Relaxed point defects in Cd2Sn2As3P (C2)

Each is one defect in a periodic cell, named by the atoms that it adds and removes. Nearby atoms may have rearranged, and its site needn't be the most stable one. Unless it was free, the lattice is the bulk crystal's, which may come from another functional.

One P vacancy (As18Cd12P5Sn12, charge -1), relaxed in r2SCAN+rVV10:
47
Lattice="-3.9209 9.1163 -5.3964 3.9209 9.1163 5.3964 5.449 0 -10.7833" pbc="T T T"
As 2.87 7.533 -12.13
Cd 0.865 9.132 -11.565
As 5.397 10.554 -10.783
As 5.519 4.28 -10.551
Cd 3.451 12.258 -10.079
Cd 3.557 5.994 -10.027
As 1.433 10.643 -9.468
As 1.476 4.502 -9.359
Sn 6.062 9.08 -8.715
Sn 6.09 15.145 -8.743
Sn 5.922 2.517 -8.473
P 4.091 7.629 -8.089
P 4.09 13.731 -8.088
Sn 2.259 2.519 -7.701
Sn 2.119 9.08 -7.464
Sn 2.091 15.146 -7.433
As 6.706 4.5 -6.817
As 0.113 7.572 -6.763
As 0.079 13.616 -6.772
As 6.746 10.647 -6.711
Cd 4.624 5.992 -6.154
Cd -1.848 9.207 -6.096
Cd 4.727 12.261 -6.095
As 2.662 4.281 -5.623
As 2.784 10.553 -5.395
As 2.703 16.731 -5.441
Cd 0.81 6.004 -4.738
Cd 7.312 9.112 -4.635
Cd 0.847 12.207 -4.649
As 5.305 7.53 -4.046
As -1.162 10.646 -4.001
Sn 3.303 3.017 -3.432
Sn 3.392 15.174 -3.39
Sn 3.281 9.026 -3.31
P 1.366 1.556 -2.697
P 1.365 7.495 -2.697
P 1.367 13.802 -2.699
Sn -0.551 9.025 -2.083
Sn -0.57 3.018 -1.96
Sn -0.658 15.17 -2.008
As 3.893 10.647 -1.392
Cd 1.923 6.006 -0.657
Cd 1.885 12.21 -0.745
As 0.034 16.724 0.043
Cd 4.582 9.206 0.7
As 2.62 7.573 1.369
As 2.653 13.616 1.38

One As vacancy (As17Cd12P6Sn12, charge -3), relaxed in r2SCAN+rVV10:
47
Lattice="-3.9209 9.1163 -5.3964 3.9209 9.1163 5.3964 5.449 0 -10.7833" pbc="T T T"
As 2.881 13.513 -12.228
As 2.799 7.484 -12.098
Cd 0.803 9.148 -11.576
Cd 4.121 5.933 -10.277
Cd 3.507 12.166 -10.036
As 1.724 4.566 -9.497
As 1.445 10.589 -9.417
Sn 5.96 3.22 -9.164
Sn 6.047 15.117 -8.756
Sn 6.09 8.998 -8.706
P 4.075 7.532 -8.15
P 4.158 1.597 -8.111
P 4.014 13.711 -8.034
Sn 2.146 2.943 -7.47
Sn 2.148 9.011 -7.437
Sn 1.968 15.107 -7.373
As 0.109 7.505 -6.754
As 6.791 10.591 -6.781
Cd 4.792 6.003 -6.186
Cd -1.898 9.165 -6.164
Cd 4.767 12.148 -6.103
As 2.725 4.458 -5.397
As 2.724 10.571 -5.397
As 2.724 16.662 -5.395
Cd 0.682 12.15 -4.695
Cd 0.658 6.004 -4.605
Cd 7.347 9.166 -4.63
As 5.34 7.506 -4.039
As -1.34 10.592 -4.014
Sn 3.302 9.013 -3.356
Sn 3.482 15.105 -3.42
Sn 3.304 2.944 -3.322
P 1.438 13.708 -2.759
P 1.292 1.599 -2.681
P 1.375 7.534 -2.641
Sn -0.64 9.002 -2.087
Sn -0.595 15.114 -2.038
Sn -0.511 3.221 -1.628
As 4.006 10.589 -1.375
As 3.724 4.57 -1.298
Cd 1.944 12.165 -0.756
Cd 1.319 5.929 -0.516
As 0.001 10.488 -0.004
As 0 16.661 -0.006
Cd 4.643 9.148 0.787
As 2.65 7.479 1.304
As 2.57 13.514 1.436

One As vacancy (As17Cd12P6Sn12, charge -1), relaxed in r2SCAN+rVV10:
47
Lattice="-3.9209 9.1163 -5.3964 3.9209 9.1163 5.3964 5.449 0 -10.7833" pbc="T T T"
As 2.869 7.439 -12.161
As 2.876 13.494 -12.116
Cd 0.849 9.095 -11.604
Cd 3.413 6.135 -9.956
Cd 3.477 12.134 -9.958
As 1.442 10.523 -9.433
Sn 5.943 3.342 -9.037
Sn 6.08 15.073 -8.816
Sn 6.127 9.09 -8.717
P 4.198 1.611 -8.1
P 4.16 7.609 -8.033
P 4.076 13.706 -8.032
Sn 2.152 2.884 -7.405
Sn 2.104 8.992 -7.42
Sn 2.069 15.112 -7.395
As 0.066 7.509 -6.759
As 6.893 10.64 -6.755
As 0.034 13.536 -6.749
Cd -1.93 9.179 -6.188
Cd 4.771 12.061 -6.181
Cd 4.811 5.984 -6.124
As 2.725 4.464 -5.396
As 2.724 10.532 -5.397
As 2.725 16.671 -5.396
Cd 0.639 5.982 -4.67
Cd 7.379 9.179 -4.604
Cd 0.676 12.062 -4.613
As 5.382 7.51 -4.034
As -1.447 10.642 -4.037
As 5.416 13.533 -4.044
Sn 3.297 2.885 -3.387
Sn 3.345 8.995 -3.373
Sn 3.382 15.11 -3.398
P 1.289 7.612 -2.763
P 1.375 13.704 -2.762
P 1.251 1.611 -2.693
Sn -0.678 9.092 -2.076
Sn -0.629 15.07 -1.978
Sn -0.497 3.339 -1.754
As 4.006 10.523 -1.359
Cd 2.042 6.142 -0.841
Cd 1.972 12.134 -0.834
As 0 10.541 -0.004
As 0 16.666 -0.006
Cd 4.602 9.094 0.811
As 2.574 13.494 1.324
As 2.581 7.438 1.37

One As vacancy (As17Cd12P6Sn12, charge -2, atomic moments summing to 0.5 μB), relaxed in r2SCAN+rVV10:
47
Lattice="-3.9209 9.1163 -5.3964 3.9209 9.1163 5.3964 5.449 0 -10.7833" pbc="T T T"
As 2.845 7.442 -12.086
As 2.898 13.535 -12.144
Cd 0.835 9.128 -11.573
Cd 4.052 5.873 -10.215
Cd 3.504 12.149 -9.987
As 1.689 4.543 -9.476
As 1.441 10.573 -9.416
Sn 5.979 3.288 -9.038
Sn 6.041 15.112 -8.763
Sn 6.118 9.039 -8.709
P 4.184 1.6 -8.107
P 4.13 7.543 -8.146
P 4.018 13.712 -8.016
Sn 2.156 2.929 -7.454
Sn 2.15 8.988 -7.452
Sn 1.983 15.119 -7.377
As 0.1 7.521 -6.756
As 6.82 10.635 -6.763
Cd 4.788 6.014 -6.166
Cd -1.914 9.176 -6.165
Cd 4.753 12.135 -6.094
As 2.725 4.461 -5.396
As 2.724 10.526 -5.396
As 2.725 16.675 -5.396
Cd 0.695 12.136 -4.7
Cd 0.661 6.015 -4.627
Cd 7.363 9.176 -4.629
As 5.35 7.52 -4.037
As -1.37 10.635 -4.029
Sn 3.467 15.119 -3.415
Sn 3.293 2.928 -3.338
Sn 3.299 8.987 -3.341
P 1.432 13.712 -2.779
P 1.265 1.598 -2.688
P 1.32 7.543 -2.645
Sn -0.668 9.04 -2.083
Sn -0.59 15.111 -2.03
Sn -0.528 3.288 -1.755
As 4.009 10.573 -1.377
As 3.759 4.544 -1.317
Cd 1.946 12.15 -0.807
Cd 1.391 5.87 -0.576
As 0.001 10.512 -0.005
As 0.001 16.668 -0.005
Cd 4.613 9.126 0.778
As 2.604 7.44 1.293
As 2.552 13.536 1.351

One Cd vacancy (As18Cd11P6Sn12, charge -2), relaxed in r2SCAN+rVV10:
47
Lattice="-3.9209 9.1163 -5.3964 3.9209 9.1163 5.3964 5.449 0 -10.7833" pbc="T T T"
As 2.49 7.768 -12.128
As 2.82 13.6 -12.141
As 5.391 4.498 -10.772
As 5.421 10.554 -10.779
As 5.444 16.635 -10.75
Cd 3.387 6.209 -10.174
Cd 3.301 12.026 -10.014
As 1.285 10.315 -9.686
Sn 6.11 9.04 -8.752
Sn 5.992 2.938 -8.732
Sn 6.039 15.142 -8.665
P 4.104 7.622 -8.107
P 4.035 13.659 -8.137
P 4.165 1.465 -7.825
Sn 2.165 2.951 -7.463
Sn 2.102 9.093 -7.509
Sn 2.133 15.152 -7.343
As 0.099 13.597 -6.779
As 0.126 7.535 -6.749
As 6.769 10.548 -6.701
Cd 4.725 12.172 -6.154
Cd 4.704 6.076 -6.138
Cd -1.925 9.116 -6.14
As 3.088 16.749 -5.483
As 2.707 4.479 -5.388
As 2.73 10.554 -5.409
Cd 0.731 6.076 -4.621
Cd 0.743 12.161 -4.642
Cd 7.437 9.181 -4.474
As 5.378 7.533 -4.012
As -1.299 10.596 -4.019
As 5.368 13.636 -4.034
Sn 3.431 2.911 -3.409
Sn 3.342 9.038 -3.352
Sn 3.339 15.173 -3.402
P 1.388 1.547 -2.716
P 1.336 7.631 -2.668
P 1.378 13.72 -2.692
Sn -0.603 2.958 -2.036
Sn -0.724 8.987 -2.008
Sn -0.619 15.126 -2.017
As 4.035 10.578 -1.346
Cd 1.974 6.045 -0.736
Cd 1.976 12.138 -0.747
Cd 4.874 9.038 0.689
As 2.719 7.548 1.338
As 2.597 13.623 1.379

One Sn vacancy (As18Cd12P6Sn11, charge -4), loosely relaxed in r2SCAN+rVV10:
47
Lattice="-3.9209 9.1163 -5.3964 3.9209 9.1163 5.3964 5.449 0 -10.7833" pbc="T T T"
As 2.858 7.523 -12.099
Cd 0.776 9.211 -11.712
As 5.345 10.52 -10.813
As 5.61 4.13 -10.441
Cd 3.377 12.331 -10.256
Cd 3.71 5.944 -10.094
As 1.448 10.597 -9.473
As 1.492 4.514 -9.397
Sn 6.081 9.068 -8.76
Sn 6.07 15.159 -8.741
P 4.306 1.811 -8.14
P 4.121 7.591 -8.079
P 4.083 13.676 -8.128
Sn 2.136 9.042 -7.464
Sn 2.169 2.839 -7.446
Sn 2.1 15.108 -7.426
As 6.694 4.278 -7.194
As 0.059 7.596 -6.761
As 6.787 10.587 -6.743
As 0.069 13.616 -6.721
Cd 4.9 5.915 -6.195
Cd 4.732 12.156 -6.122
Cd -1.844 9.332 -5.956
As 2.72 4.474 -5.428
As 2.694 10.555 -5.379
As 2.776 16.644 -5.404
Cd 0.734 6.08 -4.667
Cd 0.546 12.013 -4.584
Cd 7.463 9.235 -4.481
As 5.408 7.521 -4.076
As -1.667 10.825 -3.809
Sn 3.336 2.978 -3.364
Sn 3.351 8.987 -3.359
Sn 3.342 15.097 -3.35
P 1.347 1.563 -2.686
P 1.38 7.559 -2.655
P 1.309 13.727 -2.727
Sn -0.634 9.081 -2.205
Sn -0.566 3.096 -1.924
Sn -0.74 15.093 -1.945
As 3.947 10.575 -1.355
Cd 1.868 12.143 -0.77
Cd 1.777 5.958 -0.646
As 0.046 16.697 0.004
Cd 4.672 9.116 0.755
As 2.61 13.6 1.344
As 2.648 7.53 1.374

One Sn vacancy (As18Cd12P6Sn11, charge -3, atomic moments summing to 0.6 μB), loosely relaxed in r2SCAN+rVV10:
47
Lattice="-3.9209 9.1163 -5.3964 3.9209 9.1163 5.3964 5.449 0 -10.7833" pbc="T T T"
As 2.859 7.523 -12.1
Cd 0.791 9.202 -11.7
As 5.37 10.541 -10.791
As 5.61 4.101 -10.415
Cd 3.383 12.327 -10.243
Cd 3.729 5.95 -10.099
As 1.457 10.589 -9.472
As 1.496 4.538 -9.41
Sn 6.084 9.066 -8.747
Sn 6.072 15.154 -8.742
P 4.322 1.785 -8.155
P 4.132 7.575 -8.076
P 4.071 13.684 -8.129
Sn 2.189 2.864 -7.477
Sn 2.142 9.036 -7.46
Sn 2.088 15.119 -7.423
As 6.687 4.204 -7.214
As 0.066 7.601 -6.735
As 6.769 10.594 -6.732
Cd 4.885 5.898 -6.195
Cd 4.72 12.175 -6.123
Cd -1.906 9.297 -5.978
As 2.728 4.459 -5.429
As 2.688 10.56 -5.384
As 2.767 16.657 -5.405
Cd 0.744 6.082 -4.652
Cd 0.59 12.075 -4.594
Cd 7.443 9.227 -4.494
As 5.397 7.509 -4.09
As -1.616 10.846 -3.845
Sn 3.334 2.96 -3.358
Sn 3.351 9.002 -3.365
Sn 3.343 15.124 -3.344
P 1.334 1.559 -2.682
P 1.369 7.583 -2.658
P 1.327 13.727 -2.71
Sn -0.643 9.11 -2.165
Sn -0.753 15.063 -1.963
Sn -0.575 3.092 -1.913
As 3.982 10.579 -1.367
As 3.958 4.512 -1.333
Cd 1.901 12.144 -0.763
Cd 1.747 5.973 -0.649
As 0.011 16.671 -0.003
Cd 4.663 9.114 0.752
As 2.639 7.522 1.37
As 2.623 13.598 1.355

One interstitial P atom (As18Cd12P7Sn12, charge +1), loosely relaxed in r2SCAN+rVV10:
49
Lattice="-3.9209 9.1163 -5.3964 3.9209 9.1163 5.3964 5.449 0 -10.7833" pbc="T T T"
As 2.807 7.537 -12.174
As 2.882 13.646 -12.179
Cd 0.735 9.044 -11.535
As 5.467 4.481 -10.746
As 5.149 16.392 -10.584
Cd 3.511 6.143 -10.063
Cd 3.51 12.196 -10.075
As 1.522 4.507 -9.501
As 1.497 10.593 -9.535
Sn 6.087 9.052 -8.776
Sn 6.093 2.974 -8.722
Sn 6.091 14.95 -8.646
P 4.107 7.668 -8.119
P -1.653 8.703 -8.111
P 4.117 1.566 -8.035
P 4.099 13.573 -8.027
Sn 2.146 3.023 -7.463
Sn 2.169 9.132 -7.481
Sn 2.171 15.096 -7.454
As 0.131 7.606 -6.818
As 0.124 13.623 -6.809
As 6.79 10.515 -6.741
Cd 4.773 6.101 -6.235
Cd 4.747 12.061 -6.109
Cd -2.263 8.843 -5.589
As 2.711 4.625 -5.483
As 2.74 10.54 -5.381
As 2.643 16.639 -5.41
Cd 0.787 12.185 -4.711
Cd 0.694 6.119 -4.581
Cd 7.285 9.181 -4.534
As 5.352 7.487 -4.058
As -1.242 10.613 -4.037
Sn 3.487 3.095 -3.511
Sn 3.347 8.986 -3.389
Sn 3.389 15.05 -3.438
P 1.541 1.607 -2.861
P 1.353 7.636 -2.664
P 1.388 13.693 -2.721
Sn -0.561 15.162 -2.09
Sn -0.623 9.063 -2.019
Sn -0.559 2.907 -1.948
As 3.99 10.679 -1.513
Cd 1.992 6.025 -0.785
Cd 1.965 12.184 -0.75
As 0.02 10.581 -0.005
Cd 4.463 9.202 0.536
As 2.609 7.533 1.301
As 2.704 13.529 1.397

One interstitial P atom (As18Cd12P7Sn12, charge -1), loosely relaxed in r2SCAN+rVV10:
49
Lattice="-3.9209 9.1163 -5.3964 3.9209 9.1163 5.3964 5.449 0 -10.7833" pbc="T T T"
As 2.932 7.454 -12.091
As 2.75 13.648 -11.887
Cd 0.815 8.813 -11.278
As 5.409 10.479 -10.75
As 5.42 16.634 -10.745
P 4.419 3.898 -10.12
Cd 3.556 12.111 -9.921
Cd 3.623 6.235 -9.841
As 1.495 10.548 -9.415
As 1.433 4.578 -9.251
Sn 6.12 15.104 -8.725
Sn 6.091 9.17 -8.588
Sn 5.744 2.912 -8.295
P 4.182 13.674 -8.032
P 4.086 7.767 -7.917
P 3.935 1.271 -7.716
Sn 2.153 15.057 -7.507
Sn 2.013 2.87 -7.337
Sn 2.047 9.115 -7.334
As 0.002 7.612 -6.703
As 6.909 10.785 -6.665
Cd -2.061 9.213 -6.161
Cd 4.613 6.116 -6.043
Cd 4.773 12.253 -5.989
As 2.686 4.438 -5.367
As 2.675 10.713 -5.364
As 2.694 16.404 -5.352
Cd 0.759 6.111 -4.669
Cd 0.575 12.255 -4.727
Cd 7.452 9.223 -4.571
As -1.575 10.802 -4.064
As 5.381 7.623 -4.022
Sn 3.356 2.883 -3.39
Sn 3.328 9.118 -3.399
Sn 3.235 15.032 -3.21
P 1.432 1.29 -2.998
P 1.291 7.773 -2.81
P 1.191 13.668 -2.687
Sn -0.414 2.895 -2.413
Sn -0.725 9.173 -2.137
Sn -0.734 15.105 -1.98
As 3.965 4.588 -1.479
As 3.873 10.543 -1.311
Cd 1.834 6.294 -0.873
Cd 1.814 12.106 -0.799
As 0.955 3.906 -0.511
Cd 4.586 8.834 0.557
As 2.622 13.639 1.168
As 2.474 7.485 1.403

One interstitial P atom (As18Cd12P7Sn12, charge -3), loosely relaxed in r2SCAN+rVV10:
49
Lattice="-3.9209 9.1163 -5.3964 3.9209 9.1163 5.3964 5.449 0 -10.7833" pbc="T T T"
As 2.814 13.62 -12.176
As 2.853 7.462 -12.053
Cd 0.857 9.212 -11.58
As 5.318 10.59 -10.896
As 5.451 4.483 -10.773
As 5.278 16.937 -10.683
Cd 3.385 12.195 -10.009
Cd 3.273 5.864 -9.942
As 1.39 10.612 -9.379
P 3.212 2.188 -9.095
Sn 6.542 2.967 -8.895
Sn 5.982 9.094 -8.881
Sn 6.013 15.268 -8.773
P 5.025 1.073 -8.592
P 4.003 7.652 -8.19
P 4.065 13.781 -8.103
Sn 2.081 9.094 -7.371
Sn 2.043 15.117 -7.37
As 6.627 10.617 -6.876
Sn 2.419 1.917 -6.751
As -0.024 7.658 -6.788
As 0.083 13.544 -6.666
Cd 4.512 5.911 -6.365
Cd -2.015 9.298 -6.134
Cd 4.921 12.539 -6.022
As 2.52 4.362 -5.579
As 2.657 16.782 -5.459
As 3.087 10.544 -5.437
Cd 0.64 6.063 -4.774
Cd 6.758 8.993 -4.762
Cd 1.217 12.205 -4.642
As -0.804 10.595 -4.168
As 5.021 7.246 -4.06
As 5.264 13.489 -3.609
Sn 3.381 15.234 -3.47
Sn 3.297 3.089 -3.419
Sn 3.241 9.024 -3.309
P 1.313 1.605 -2.783
P 1.278 7.545 -2.772
P 1.336 13.914 -2.734
Sn -0.662 2.986 -2.051
Sn -0.654 9.005 -2.105
Sn -0.654 15.245 -1.908
As 3.709 10.547 -1.309
Cd 1.8 12.27 -0.856
Cd 1.953 6.045 -0.824
Cd 4.427 9.08 0.76
As 2.507 13.643 1.322
As 2.49 7.453 1.375

One interstitial P atom (As18Cd12P7Sn12, charge -2, atomic moments summing to 0.5 μB), loosely relaxed in r2SCAN+rVV10:
49
Lattice="-3.9209 9.1163 -5.3964 3.9209 9.1163 5.3964 5.449 0 -10.7833" pbc="T T T"
As 2.849 13.603 -12.171
As 2.83 7.471 -12.03
Cd 0.816 9.242 -11.587
As 5.346 10.598 -10.895
As 5.467 4.448 -10.756
As 5.29 16.885 -10.706
Cd 3.327 5.864 -9.95
Cd 3.416 12.191 -9.998
As 1.39 10.627 -9.403
P 3.215 2.146 -9.147
Sn 6.538 2.933 -8.865
Sn 5.992 9.094 -8.883
Sn 6.013 15.265 -8.753
P 5 1.045 -8.551
P 4.015 7.653 -8.193
P 4.065 13.783 -8.091
Sn 2.078 9.084 -7.398
Sn 2.052 15.142 -7.387
Sn 2.157 2.227 -6.925
As 6.645 10.605 -6.879
As -0.008 7.647 -6.783
As 0.106 13.572 -6.642
Cd 4.571 5.905 -6.402
Cd -2.012 9.267 -6.121
Cd 4.89 12.473 -6.047
As 2.583 4.415 -5.477
As 3.041 10.544 -5.45
As 2.665 16.815 -5.474
Cd 0.628 6.066 -4.754
Cd 6.791 8.933 -4.8
Cd 1.177 12.195 -4.63
As 5.015 7.237 -4.08
As -0.819 10.564 -4.149
As 5.272 13.498 -3.665
Sn 3.399 15.257 -3.472
Sn 3.322 3.078 -3.355
Sn 3.226 8.998 -3.349
P 1.334 1.603 -2.757
P 1.274 7.531 -2.754
P 1.356 13.924 -2.76
Sn -0.658 8.989 -2.078
Sn -0.651 2.982 -2.046
Sn -0.641 15.232 -1.933
As 3.622 10.477 -1.269
Cd 1.951 6.036 -0.803
Cd 1.805 12.325 -0.846
Cd 4.474 9.073 0.811
As 2.513 13.65 1.343
As 2.506 7.465 1.372

One interstitial As atom (As19Cd12P6Sn12, charge +1), relaxed in r2SCAN+rVV10:
49
Lattice="-3.9209 9.1163 -5.3964 3.9209 9.1163 5.3964 5.449 0 -10.7833" pbc="T T T"
As 2.773 7.483 -12.139
Cd 0.779 9.098 -11.552
As 5.442 4.516 -10.791
Cd 3.413 12.061 -10.062
Cd 3.421 6.021 -10.024
As 1.349 10.538 -9.42
Sn 6.046 9.002 -8.802
Sn 5.942 3.058 -8.681
Sn 6.025 15.069 -8.729
P 4.001 7.658 -8.161
P 4.022 13.67 -8.154
P 4.073 1.509 -8.09
Sn 2.065 2.898 -7.454
Sn 2.1 15.143 -7.461
Sn 1.978 8.986 -7.418
As -2.017 7.883 -7.085
As 0.242 7.051 -6.794
As 6.74 10.522 -6.81
As 6.599 4.525 -6.66
Cd 4.639 12.007 -6.315
Cd 4.681 6.245 -6.188
Cd -1.861 10.197 -6.055
As 2.74 4.57 -5.547
As 2.669 10.499 -5.415
As 2.757 16.586 -5.395
Cd 7.499 9.154 -4.71
Cd 0.794 12.192 -4.736
Cd 0.746 5.896 -4.421
As 5.426 13.374 -4.204
As 5.437 7.587 -4.067
As -1.256 10.838 -3.726
Sn 3.379 3.128 -3.507
Sn 3.414 14.855 -3.543
Sn 3.393 9.056 -3.357
P 1.283 1.9 -2.902
P 1.389 7.631 -2.712
P 1.38 13.603 -2.73
Sn -0.749 3.082 -2.063
Sn -0.682 14.952 -2.073
Sn -0.643 8.958 -2.026
As 4.002 4.531 -1.416
As 4.059 10.46 -1.26
Cd 1.989 6.096 -0.761
Cd 1.999 12.029 -0.83
As 0.077 16.511 -0.079
As -0.022 10.521 -0.036
Cd 4.715 9.013 0.947
As 2.512 13.581 1.276
As 2.614 7.472 1.379

One interstitial As atom (As19Cd12P6Sn12, charge -1), loosely relaxed in r2SCAN+rVV10:
49
Lattice="-3.9209 9.1163 -5.3964 3.9209 9.1163 5.3964 5.449 0 -10.7833" pbc="T T T"
As 2.77 13.579 -12.184
As 2.938 7.407 -12.065
Cd 0.941 9.048 -11.428
As 5.345 10.535 -10.763
Cd 3.419 12.174 -10.045
Cd 3.536 5.854 -9.908
As 1.394 10.616 -9.383
As 3.359 2.634 -9.09
Sn 6.483 2.852 -8.838
Sn 6.1 15.167 -8.762
Sn 6.067 9.232 -8.597
P 4.834 1.078 -8.286
P 4.08 7.667 -8.172
P 4.084 13.773 -8.155
Sn 1.608 3.117 -7.376
Sn 2.099 9.024 -7.435
Sn 2.085 15.139 -7.434
As 0.032 7.629 -6.689
As 0.126 13.596 -6.717
As 6.736 10.705 -6.367
Cd 4.62 6.049 -6.288
Cd -1.959 9.255 -6.114
Cd 4.734 12.432 -6.111
As 2.966 10.538 -5.502
As 2.611 16.853 -5.518
As 2.645 4.501 -5.41
Cd 1.114 12.178 -4.709
Cd 0.677 6.062 -4.628
Cd 7.447 8.784 -4.624
As 5.282 7.455 -4.076
As -0.849 10.543 -4.112
As 5.053 13.911 -3.955
Sn 3.282 3.006 -3.359
Sn 3.355 9.078 -3.391
Sn 3.131 15.447 -3.389
P 1.341 13.794 -2.765
P 1.307 1.584 -2.704
P 1.405 7.615 -2.747
Sn -0.691 15.091 -2.105
Sn -0.572 9.002 -2.03
Sn -0.625 3.007 -1.925
As 3.672 10.591 -1.301
Cd 2.09 6.162 -0.795
Cd 1.713 12.272 -0.74
As 0.109 16.559 -0.123
As 0.22 4.51 0.029
Cd 4.507 9.184 0.772
As 2.525 7.592 1.391
As 2.601 13.574 1.394

One interstitial As atom (As19Cd12P6Sn12, charge -3), loosely relaxed in r2SCAN+rVV10:
49
Lattice="-3.9209 9.1163 -5.3964 3.9209 9.1163 5.3964 5.449 0 -10.7833" pbc="T T T"
P 1.16 10.122 -13.969
As 2.79 13.597 -12.182
As 2.874 7.45 -12.061
Cd 0.882 9.207 -11.56
As 5.316 10.59 -10.905
As 5.45 4.475 -10.767
As 5.298 16.895 -10.715
Cd 3.385 12.184 -10.016
Cd 3.271 5.87 -9.941
As 1.388 10.615 -9.367
As 3.191 2.269 -9.106
Sn 6.545 2.936 -8.902
Sn 5.984 9.112 -8.877
Sn 6.018 15.257 -8.776
P 4.006 7.658 -8.197
P 4.061 13.781 -8.116
Sn 2.086 9.092 -7.366
Sn 2.037 15.116 -7.381
As -0.022 7.663 -6.778
As 6.617 10.622 -6.849
Sn 2.399 1.911 -6.687
As 0.079 13.549 -6.663
Cd 4.502 5.909 -6.378
Cd -2.013 9.298 -6.14
Cd 4.9 12.569 -6.019
As 2.511 4.372 -5.569
As 2.65 16.804 -5.482
As 3.104 10.545 -5.44
Cd 0.639 6.069 -4.759
Cd 6.821 8.955 -4.758
Cd 1.235 12.206 -4.659
As -0.781 10.593 -4.187
As 5.03 7.249 -4.072
As 5.219 13.546 -3.607
Sn 3.345 15.277 -3.473
Sn 3.289 3.092 -3.414
Sn 3.263 9.031 -3.31
P 1.305 1.606 -2.781
P 1.296 7.55 -2.773
P 1.33 13.909 -2.747
Sn -0.643 9.005 -2.121
Sn -0.67 2.985 -2.048
Sn -0.674 15.21 -1.925
As 3.694 10.54 -1.29
Cd 1.796 12.276 -0.86
Cd 1.945 6.047 -0.822
Cd 4.417 9.072 0.778
As 2.51 13.639 1.32
As 2.478 7.449 1.38

One interstitial As atom (As19Cd12P6Sn12, charge +2, atomic moments summing to 0.6 μB), relaxed in r2SCAN+rVV10:
49
Lattice="-3.9209 9.1163 -5.3964 3.9209 9.1163 5.3964 5.449 0 -10.7833" pbc="T T T"
As 2.796 7.466 -12.135
Cd 0.799 9.077 -11.561
Cd 3.46 12.075 -10.057
Cd 3.46 6.012 -10.026
As 1.377 10.569 -9.472
Sn 6.016 9.007 -8.775
Sn 5.962 3.034 -8.671
Sn 6.089 15.039 -8.722
P 4.059 13.673 -8.158
P 4.084 1.5 -8.079
P 3.972 7.65 -8.143
Sn 2.114 15.113 -7.46
Sn 2.082 2.89 -7.441
Sn 2 9.076 -7.444
As 0.15 7.245 -6.773
As 6.726 10.516 -6.783
As 0.088 13.626 -6.797
As 6.594 4.511 -6.65
Cd 4.667 12.065 -6.273
Cd 4.658 6.224 -6.18
Cd -1.866 10.245 -6.018
As 2.708 4.561 -5.531
As 2.701 10.526 -5.409
As 2.769 16.579 -5.41
Cd 7.449 9.154 -4.676
Cd 0.822 12.204 -4.708
Cd 0.719 5.946 -4.486
As 5.432 7.552 -4.061
As 5.429 13.427 -4.143
As -1.212 10.811 -3.693
Sn 3.392 3.116 -3.5
Sn 3.419 14.91 -3.508
Sn 3.399 9.039 -3.374
P 1.322 1.769 -2.928
P 1.406 7.61 -2.726
P 1.368 13.654 -2.71
Sn -0.729 14.964 -2.095
Sn -0.716 3.004 -2.046
Sn -0.609 8.92 -1.997
As 1.741 17.004 -1.781
As 4.028 10.493 -1.309
Cd 1.984 6.073 -0.779
Cd 1.97 12.047 -0.833
As 0.041 16.517 -0.054
As 0.016 4.469 -0.012
As -0.012 10.509 -0.028
Cd 4.662 8.97 0.787
As 2.573 13.532 1.287
As 2.565 7.473 1.363

One interstitial As atom (As19Cd12P6Sn12, charge -2, atomic moments summing to 0.5 μB), loosely relaxed in r2SCAN+rVV10:
49
Lattice="-3.9209 9.1163 -5.3964 3.9209 9.1163 5.3964 5.449 0 -10.7833" pbc="T T T"
P 1.145 10.097 -13.948
As 2.825 13.586 -12.176
As 2.849 7.462 -12.038
Cd 0.843 9.238 -11.575
As 5.339 10.596 -10.902
As 5.467 4.445 -10.752
As 5.31 16.853 -10.735
Cd 3.411 12.187 -10
Cd 3.321 5.87 -9.949
As 1.384 10.632 -9.392
As 3.194 2.214 -9.169
Sn 6.548 2.91 -8.871
Sn 5.988 9.105 -8.879
Sn 6.016 15.26 -8.756
P 4.012 7.655 -8.196
P 4.06 13.788 -8.101
Sn 2.08 9.084 -7.394
Sn 2.046 15.144 -7.392
As 6.636 10.613 -6.861
Sn 2.162 2.176 -6.846
As -0.01 7.657 -6.772
As 0.105 13.576 -6.631
Cd 4.551 5.896 -6.408
Cd -2.013 9.278 -6.122
Cd 4.88 12.512 -6.039
As 2.566 4.411 -5.468
As 3.067 10.54 -5.455
As 2.657 16.836 -5.49
Cd 6.839 8.889 -4.808
Cd 0.623 6.07 -4.747
Cd 1.211 12.193 -4.64
As -0.791 10.568 -4.166
As 5.018 7.233 -4.091
As 5.233 13.55 -3.654
Sn 3.367 15.297 -3.473
Sn 3.316 3.085 -3.343
Sn 3.244 9.002 -3.348
P 1.328 1.605 -2.757
P 1.287 7.536 -2.758
P 1.35 13.922 -2.768
Sn -0.65 8.991 -2.094
Sn -0.657 2.984 -2.047
Sn -0.661 15.204 -1.949
As 3.607 10.476 -1.258
Cd 1.945 6.038 -0.806
Cd 1.795 12.33 -0.846
Cd 4.459 9.07 0.821
As 2.512 13.648 1.34
As 2.492 7.463 1.374
